Relaxed structures: amorphous Si80B20 oxynitride with 50% N

A learned potential made each cell by melting and quenching, and DFT then relaxed it at 0 K.

A cell of the glass, with its volume free (B8N30O31Si32), relaxed in r2SCAN+rVV10:
101
Lattice="10.9089 0 0 0 10.9089 0 0 0 10.9089" pbc="T T T"
O 9.201 0.118 0.146
N 4.593 2.875 0.199
N 0.32 4.206 0.242
O 6.726 1.338 0.297
O 0.196 6.754 0.283
O 1.919 8.576 0.298
Si 1.191 2.698 0.373
Si 7.29 2.904 0.362
Si 3.232 7.539 0.352
N 9.59 8.456 0.359
Si 8.392 9.674 0.437
O 5.266 5.519 0.458
Si 1.301 5.513 0.695
O 8.91 5.561 0.669
N 8.93 2.715 0.781
O 0.345 1.43 0.908
Si 9.724 4.154 1.129
Si 9.684 1.248 1.202
B 4.393 1.987 1.202
Si 5.085 4.126 1.239
Si 9.593 6.951 1.167
O 6.66 3.754 1.586
O 2.059 3.083 1.676
O 3.707 7.245 1.879
O 7.902 9.754 1.958
N 4.107 1.579 2.433
N 1.539 5.845 2.369
N 4.055 4.465 2.576
N 9.543 0.736 2.844
N 10.07 4.302 2.763
Si 3.257 5.954 2.831
Si 3.211 2.933 2.885
N 9.788 6.951 2.853
Si 0.072 5.718 3.251
Si 8.553 10.322 3.335
O 7.114 7.999 3.501
B 10.637 1.017 3.777
O 4.654 9.715 3.987
Si 8.639 7.61 4.055
N 0.217 2.234 4.307
Si 10.331 3.736 4.341
N 9.439 9.121 4.321
Si 6.163 9.169 4.281
O 0.426 10.845 4.315
O 2.619 2.997 4.408
N 7.231 10.546 4.378
N 3.456 6.418 4.467
O 0.313 5.115 4.748
B 2.81 7.618 4.689
N 2.26 8.783 4.742
Si 3.371 10.017 5.072
O 2.724 0.613 5.169
Si 1.694 1.892 5.228
O 8.493 6.597 5.305
O 9.092 3.827 5.373
Si 10.414 10.03 5.385
N 6.163 5.675 5.622
Si 4.559 5.913 5.799
N 6.029 8.438 5.806
B 7.453 5.871 5.946
N 9.374 0.481 5.958
Si 7.776 10.753 5.993
O 3.889 4.536 6.415
N 4.03 9.74 6.644
O 6.411 0.37 6.717
B 8.776 3.926 6.699
B 4.787 8.396 6.708
O 0.315 9.543 6.705
O 4.157 7.163 6.831
N 0.947 2.008 6.87
B 6.863 8.722 6.875
O 8.085 9.327 6.852
Si 10.118 1.512 7.146
N 8.056 5.098 7.23
N 8.954 2.76 7.524
Si 5.236 10.467 7.559
Si 4.441 3.794 7.723
N 5.835 2.749 7.926
N 3.553 2.33 8.032
N 5.891 8.876 8.004
Si 0.542 10.199 8.183
Si 1.993 1.71 8.304
O 10.353 0.482 8.418
B 4.837 1.799 8.443
Si 7.485 2.57 8.416
O 1.952 0.058 8.459
Si 7.541 5.264 8.837
O 4.525 4.989 8.853
N 5.096 0.465 9.017
O 7.694 1.057 8.957
O 0.329 8.958 9.212
N 6.712 6.628 9.382
Si 6.093 8.295 9.582
N 7.468 3.803 9.698
O 1.594 2.352 9.756
Si 6.577 0.352 9.916
Si 5.108 6.057 9.89
N 4.546 7.704 10.16
N 6.987 9.594 10.339
Si 0.366 8.38 10.692
O 2.573 6.06 10.765

A cell of the glass, with its volume free (B8N30O31Si32), relaxed in r2SCAN+rVV10:
101
Lattice="10.7237 0 0 0 10.7237 0 0 0 10.7237" pbc="T T T"
N 8.927 7.916 0.058
Si 4.806 9.994 0.096
N 0.752 5.128 0.22
Si 5.497 5.113 0.324
N 3.087 9.736 0.254
Si 2.632 2.151 0.351
Si 8.864 9.659 0.405
O 1.518 0.981 0.455
O 2.569 7.049 0.541
B 1.901 10.432 0.751
N 4.125 1.88 1.134
O 2.083 3.413 1.088
O 4.227 4.874 1.329
O 6.502 5.953 1.314
B 1.092 4.255 1.355
N 9.132 5.148 1.387
Si 9.113 6.848 1.383
Si 2.622 8.469 1.366
N 1.227 9.553 1.719
N 5.189 10.537 1.736
N 8.473 9.965 1.936
B 4.366 0.922 2.12
O 10.561 7.28 2.073
N 0.564 4.103 2.72
Si 6.41 6.747 2.747
N 6.221 8.394 2.813
N 3.63 8.492 2.779
Si 3.858 5.106 2.881
N 8.233 7.173 2.893
Si 9.736 4.74 3.025
Si 7.792 8.972 3.042
Si 5.015 9.498 3.049
O 3.671 0.898 3.337
O 2.624 6.177 3.275
Si 0.595 9.913 3.294
O 10.696 0.663 3.639
O 3.219 3.796 3.562
N 5.049 6.126 3.639
Si 9.91 7.353 3.573
O 8.565 3.981 3.886
Si 3.652 7.269 3.953
Si 1.668 3.821 4.061
N 10.128 8.912 4.059
O 1.808 9.621 4.325
N 10.167 5.939 4.352
N 5.374 10.242 4.635
N 7.853 9.336 4.738
O 1.419 2.41 4.784
Si 4.187 0.741 4.896
Si 0.133 1.491 5.039
B 9.208 9.365 5.112
O 4.506 2.285 5.327
O 1.376 4.846 5.316
B 0.404 5.793 5.431
O 9.521 2.276 5.505
Si 8.493 3.53 5.47
N 3.368 7.889 5.558
O 6.969 3.121 5.821
Si 2.447 9.349 5.778
Si 6.479 9.446 5.766
O 3.242 0.03 6.021
O 5.897 7.926 6.009
O 0.548 0.548 6.283
N 9.597 9.571 6.449
Si 5.564 2.611 6.498
O 9.007 4.662 6.548
O 0.347 6.614 6.539
Si 4.545 7.418 6.737
B 0.23 10.014 6.678
O 5.73 1.075 7.049
O 4.355 5.829 6.969
N 1.302 9.11 7.033
O 8.106 7.124 7.255
N 7.13 9.753 7.49
Si 8.601 8.723 7.557
Si 0.616 7.699 7.737
Si 8.587 5.643 7.811
N 5.206 3.56 7.888
Si 6.559 0.475 8.329
O 4.514 8.039 8.257
Si 4.374 5.047 8.4
O 7.406 4.789 8.486
N 9.917 8.256 8.575
N 7.513 1.932 8.693
Si 6.663 3.442 8.866
O 1.481 7.042 8.925
O 2.947 5.013 9.221
N 9.499 5.894 9.292
B 5.039 7.533 9.458
O 3.394 2.322 9.634
N 5.205 6.08 9.623
B 9.486 7.328 9.582
Si 8.857 1.702 9.75
N 5.506 0.492 9.765
N 9.014 0.069 9.957
Si 1.95 6.022 10.098
N 9.59 3.068 10.183
Si 4.897 2.065 10.35
N 5.92 3.515 10.428
O 5.365 8.477 10.43
Si 9.852 4.661 10.535

A cell of the glass, with its volume free (B7N29O29Si31), relaxed in r2SCAN+rVV10:
96
Lattice="10.3208 0 0 0 10.3208 0 0 0 10.3208" pbc="T T T"
O 5.449 6.677 0.317
O 10.059 6.731 0.449
Si 9.844 2.317 0.455
N 9.451 3.999 0.513
Si 0.456 5.174 0.549
Si 7.861 4.527 0.891
Si 5.421 8.237 0.891
N 2.556 0.69 1.021
Si 8.242 7.507 1.004
N 1.613 8.462 1.005
Si 3.18 9.359 0.952
O 6.962 8.532 1.374
O 7.962 5.991 1.66
O 0.069 1.526 1.793
O 7.315 3.425 1.956
N 1.168 5.024 2.096
N 4.274 8.623 2.103
O 9.278 8.307 2.303
Si 1.563 1.148 2.446
Si 0.797 8.626 2.502
N 4.441 2.002 3.048
B 4.686 3.285 2.99
N 4.976 4.571 2.997
Si 0.734 3.865 3.315
N 1.5 9.936 3.35
Si 7.911 3.336 3.44
O 9.453 3.75 3.369
Si 1.628 6.06 3.444
O 3.102 6.663 3.46
N 1.632 2.461 3.582
N 0.549 7.364 3.628
B 9.426 7.556 3.598
Si 4.307 7.758 3.593
N 5.912 7.045 3.808
O 7.67 1.894 4.09
B 4.436 1.199 4.168
Si 5.584 5.376 4.284
O 1.267 4.875 4.516
O 5.536 0.509 4.62
O 7.255 4.445 4.567
N 8.455 7.398 4.598
B 6.944 7.74 4.566
N 3.855 8.749 4.912
Si 2.449 9.76 4.896
N 3.219 0.939 5.025
Si 2.273 2.312 5.238
O 9.316 0.342 5.433
O 6.586 8.72 5.438
Si 8.267 1.564 5.561
Si 5.208 9.605 5.627
N 5.098 5.433 5.84
O 3.194 3.457 5.914
N 9.045 3.068 6.049
Si 7.878 4.306 6.166
Si 9.074 7.027 6.222
N 0.952 1.963 6.298
N 1.38 9.509 6.266
O 0.268 6.562 6.435
Si 0.227 0.433 6.505
B 0.078 3.129 6.582
Si 3.834 4.794 6.605
O 7.177 1.252 6.694
O 8.2 5.753 6.682
O 2.668 5.739 7.174
O 6.874 3.764 7.251
O 8.552 8.153 7.267
N 5.051 10.091 7.29
N 0.626 4.113 7.445
O 3.345 8.191 7.627
Si 1.132 5.85 7.764
Si 1.886 8.829 7.769
O 9.846 0.356 7.979
Si 6.291 0.733 7.951
O 5.865 7.726 8.06
O 4.529 4.103 8.184
Si 4.638 8.781 8.337
Si 7.392 8.205 8.406
N 1.022 7.58 8.536
B 4.272 2.689 8.58
Si 6.153 3.76 8.645
N 5.599 2.109 8.804
N 2.95 2.389 8.792
Si 1.497 3.488 8.803
N 7.318 9.91 8.803
O 1.996 10.06 8.906
Si 8.88 0.073 9.25
N 1.447 5.07 9.509
Si 2.144 1.167 9.723
N 0.802 2.215 9.72
N 7.697 7.133 9.695
N 6.761 4.738 9.879
B 6.546 6.224 9.977
N 4.431 9.095 10.026
Si 0.53 8.02 10.054
O 9.588 9.136 10.092
O 8.642 1.398 10.167

A cell of the glass, with its volume free (B8N30O31Si32), relaxed in r2SCAN+rVV10:
101
Lattice="11.0568 0 0 0 11.0568 0 0 0 11.0568" pbc="T T T"
Si 10.914 5.164 0.103
O 0.875 6.49 0.166
Si 4.801 10.233 0.152
O 3.369 9.543 0.289
O 0.765 9.931 0.391
O 3.021 4.092 1.099
N 6.867 2.164 1.27
N 10.259 4.777 1.514
N 5.722 10.272 1.578
B 0.512 10.179 1.724
Si 6.618 0.592 1.879
O 10.5 9.598 2.348
O 1.333 0.016 2.375
Si 2.961 4.862 2.558
Si 10.979 5.62 2.678
O 1.577 5.654 2.651
O 4.05 8.51 2.945
O 10.476 7.109 3.019
Si 7.405 2.51 3.056
N 8.948 2.951 3.146
N 4.431 5.641 3.051
Si 4.942 9.864 3.091
N 7.149 0.821 3.404
O 3.847 11.044 3.394
O 8.317 8.587 3.453
Si 9.931 8.563 3.485
Si 2.211 10.935 3.728
N 3.172 3.652 3.813
B 7.036 8.446 3.92
Si 4.797 4.233 4.037
O 6.516 7.187 4.041
N 6.223 3.291 4.056
B 3.318 8.472 4.146
O 10.767 4.749 4.164
N 6.175 9.585 4.202
N 2.109 9.26 4.271
Si 5.048 6.586 4.429
Si 9.475 3.566 4.52
N 1.91 1.203 4.814
Si 7.007 10.937 4.905
O 1.392 6.727 4.964
Si 2.43 2.891 5.119
N 10.518 8.832 5.085
N 3.935 7.694 5.194
Si 1.071 8.359 5.323
N 5.349 5.185 5.418
N 8.328 4.537 5.462
Si 0.653 5.406 5.454
O 10.213 2.616 5.638
Si 6.668 4.081 5.586
O 5.854 0.707 5.747
N 8.317 10.526 5.724
B 2.842 0.973 5.899
N 1.331 3.95 6.088
N 3.617 2.185 6.168
O 10.504 6.045 6.314
Si 9.481 9.579 6.339
O 2.92 10.84 6.522
Si 9.176 5.246 6.743
Si 5.18 1.743 6.761
Si 3.373 7.904 6.839
O 1.817 8.387 6.777
Si 11.05 3.097 6.967
N 6.311 3.074 7.051
O 8.944 8.223 7.185
N 10.555 10.432 7.344
B 0.048 0.504 7.482
O 3.533 6.464 7.566
N 0.686 1.728 7.811
N 9.886 4.037 7.831
B 8.005 7.48 7.791
N 4.246 9.049 7.847
N 8.214 5.998 7.921
Si 3.562 10.612 7.989
N 4.672 0.876 8.214
O 6.826 8.047 8.208
Si 6.342 3.732 8.643
O 5.247 4.861 8.711
Si 5.467 8.481 8.922
Si 8.948 4.866 9.041
Si 4.134 5.978 8.975
N 2.332 10.928 9.237
Si 1.569 1.428 9.305
N 1.813 8.228 9.592
Si 4.387 1.666 9.681
N 7.683 3.937 9.719
O 4.862 7.202 9.73
N 2.861 2.507 9.805
O 5.836 2.542 9.792
O 3.008 5.287 9.867
O 5.723 9.647 10.021
O 9.846 5.668 10.063
O 0.304 1.341 10.399
B 10.061 1.442 10.418
B 1.328 7.321 10.363
Si 2.003 9.657 10.412
N 8.774 1.528 10.454
O 0.846 4.031 10.479
Si 2.458 3.98 10.634
Si 7.485 2.541 10.744
O 4.567 0.763 10.983
